Crystal record: K2YTe2F (Cmmm)

K2YTe2F was derived from Na2YSe2F (Cmmm; itself a randomly generated crystal) by replacing Se by Te, then replacing Na by K.

VASP relaxed the cell in PBEsol, with PBE PAW potentials (F, K_sv, Y_sv, Te), a 520 eV cutoff, Gaussian smearing of 0.1 eV. That geometry also served for MS2 (VASP). A copy was also relaxed with the machine-learned potential PET-MAD-S 1.6.

Computing times, on virtual CPUs of a shared server
Method | k-points | Work | Runs | Total CPU time
PBEsol (VASP) | 6×6×9 | 6 cells of 6 atoms, relaxed | 46 | 2.2 h
MS2 (VASP) | 6×6×9 | 6 cells of 6 atoms, fixed geometry | 20 | 3.5 h
PET-MAD-S 1.6 | n/a | 6 cells of 6 atoms, relaxed, some with phonons and elastic constants | 112 | 0.9 min
This crystal was computed as one of a series. A total includes any relaxation, mostly from another method's geometry, and further runs for band edges, spin states, other properties or references, whose cells and meshes can differ.

A machine-learned potential finds that this structure, once disturbed, distorts and gains at least 113 meV per atom. Spin-orbit coupling is left out of the properties listed below, though the crystal holds Te.

{"space_group": "Cmmm (No. 65)", "abc_angstrom": [8.63, 9.012, 4.696], "angles": [90, 90, 90], "sites": [["F", "2c", 0, 0.5, 0.5], ["K", "4j", 0, 0.1719, 0.5], ["Te", "4e", 0.25, 0.25, 0], ["Y", "2b", 0, 0.5, 0]]}

At 0 K, PET-MAD-S 1.6 finds it unstable, with imaginary vibration in a supercell of 48 atoms (down to 49i cm⁻¹).

Band gap (eV): PBEsol gives 0.92, MS2 gives 1.24
Formation energy (eV/atom): PBEsol gives −1.656, PET-MAD-S 1.6 gives −1.936
Volume per atom (Å³): PBEsol gives 30.44, PET-MAD-S 1.6 gives 31.23
Bulk modulus (GPa): PET-MAD-S 1.6 gives 36
Harmonic-mean electron mass (m_e): PBEsol gives 0.332, MS2 gives 0.363
Harmonic-mean hole mass (m_e): PBEsol gives 0.53, MS2 gives 0.57

In PBEsol the gap is indirect; the valence edge is mainly Te p; the conduction edge is mainly Y d.